Relaxed point defects in Y3V2Ga3O12 (Ia-3d)

Each is one defect in a periodic cell, named by the atoms that it adds and removes. Nearby atoms may have rearranged, and its site needn't be the most stable one. Unless it was free, the lattice is the bulk crystal's, which may come from another functional.

One Ga vacancy (Ga11O48V8Y12, net moment 13 μB), relaxed in r2SCAN:
79
Lattice="6.1768 6.1612 6.1611 6.1768 -6.1614 -6.1609 -0.0001 0.0005 -12.3225" pbc="T T T"
O 5.782 -5.461 -16.63
O 7.352 -3.795 -15.056
Ga 6.144 -3.071 -13.861
O 6.877 -1.843 -12.698
O 5.428 -4.232 -12.626
Y 9.259 -1.526 -12.328
V 0.12 -0.035 -12.273
O 1.679 -0.304 -11.621
O 8.046 0.337 -11.639
O 8.544 -3.406 -11.143
O 3.743 -2.763 -10.915
Y 6.183 -3.05 -10.784
O 6.522 -5.488 -10.463
O 5.844 -0.73 -10.446
O 9.595 -1.228 -9.919
O 3.411 1.187 -9.936
O 7.412 2.369 -9.603
V 3.129 -3.046 -9.348
Ga 4.633 -0.025 -9.263
Y 7.712 0.006 -9.263
Y 1.527 0.014 -9.226
Ga 10.794 -0.005 -9.237
V 9.221 3.113 -9.124
O 4.955 -3.788 -8.882
O 7.406 -2.404 -8.884
O 3.421 -1.231 -8.554
O 9.609 1.226 -8.558
O 5.824 0.687 -8.024
Ga 6.174 -3.089 -7.692
Y 6.17 3.083 -7.713
O 8.598 3.386 -7.559
O 3.79 2.739 -7.407
O 1.857 0.34 -6.85
O 8.051 -0.327 -6.833
O 6.857 -4.324 -6.511
O 5.457 -1.903 -6.488
Y 3.092 -1.562 -6.159
Ga 9.268 -1.56 -6.157
V 6.181 0.001 -6.162
V 12.34 0.006 -6.155
Ga 3.084 1.547 -6.174
Y 9.267 1.628 -6.154
O 6.914 1.921 -5.845
O 5.487 4.317 -5.814
O 10.478 -0.319 -5.491
O 4.308 0.341 -5.499
O 3.724 -3.435 -4.888
O 8.562 -2.749 -4.923
Y 6.156 -3.101 -4.623
Ga 6.204 3.093 -4.621
O 6.521 -0.697 -4.308
O 2.74 -1.241 -3.757
O 8.936 1.225 -3.777
O 4.956 2.42 -3.437
O 7.425 3.77 -3.403
V 9.259 -3.082 -3.103
Ga 1.544 -0.013 -3.073
Ga 7.731 0.007 -3.101
Y 10.814 0.008 -3.062
V 3.09 3.074 -3.076
Y 4.645 -0.005 -3.017
O 4.918 -2.399 -2.755
O 8.938 -1.209 -2.403
O 2.736 1.221 -2.416
O 6.57 0.761 -1.913
O 5.822 5.482 -1.853
Y 6.184 3.054 -1.528
O 8.655 2.718 -1.268
O 3.806 3.377 -1.174
O 4.434 -0.216 -0.766
O 10.54 0.34 -0.654
V 6.127 -0.004 -0.051
Y 3.139 1.399 -0.02
Ga 9.283 1.532 0.004
O 6.916 4.274 0.315
O 5.522 1.864 0.374
Ga 6.201 3.103 1.537
O 4.993 3.808 2.735
O 6.531 5.474 4.334
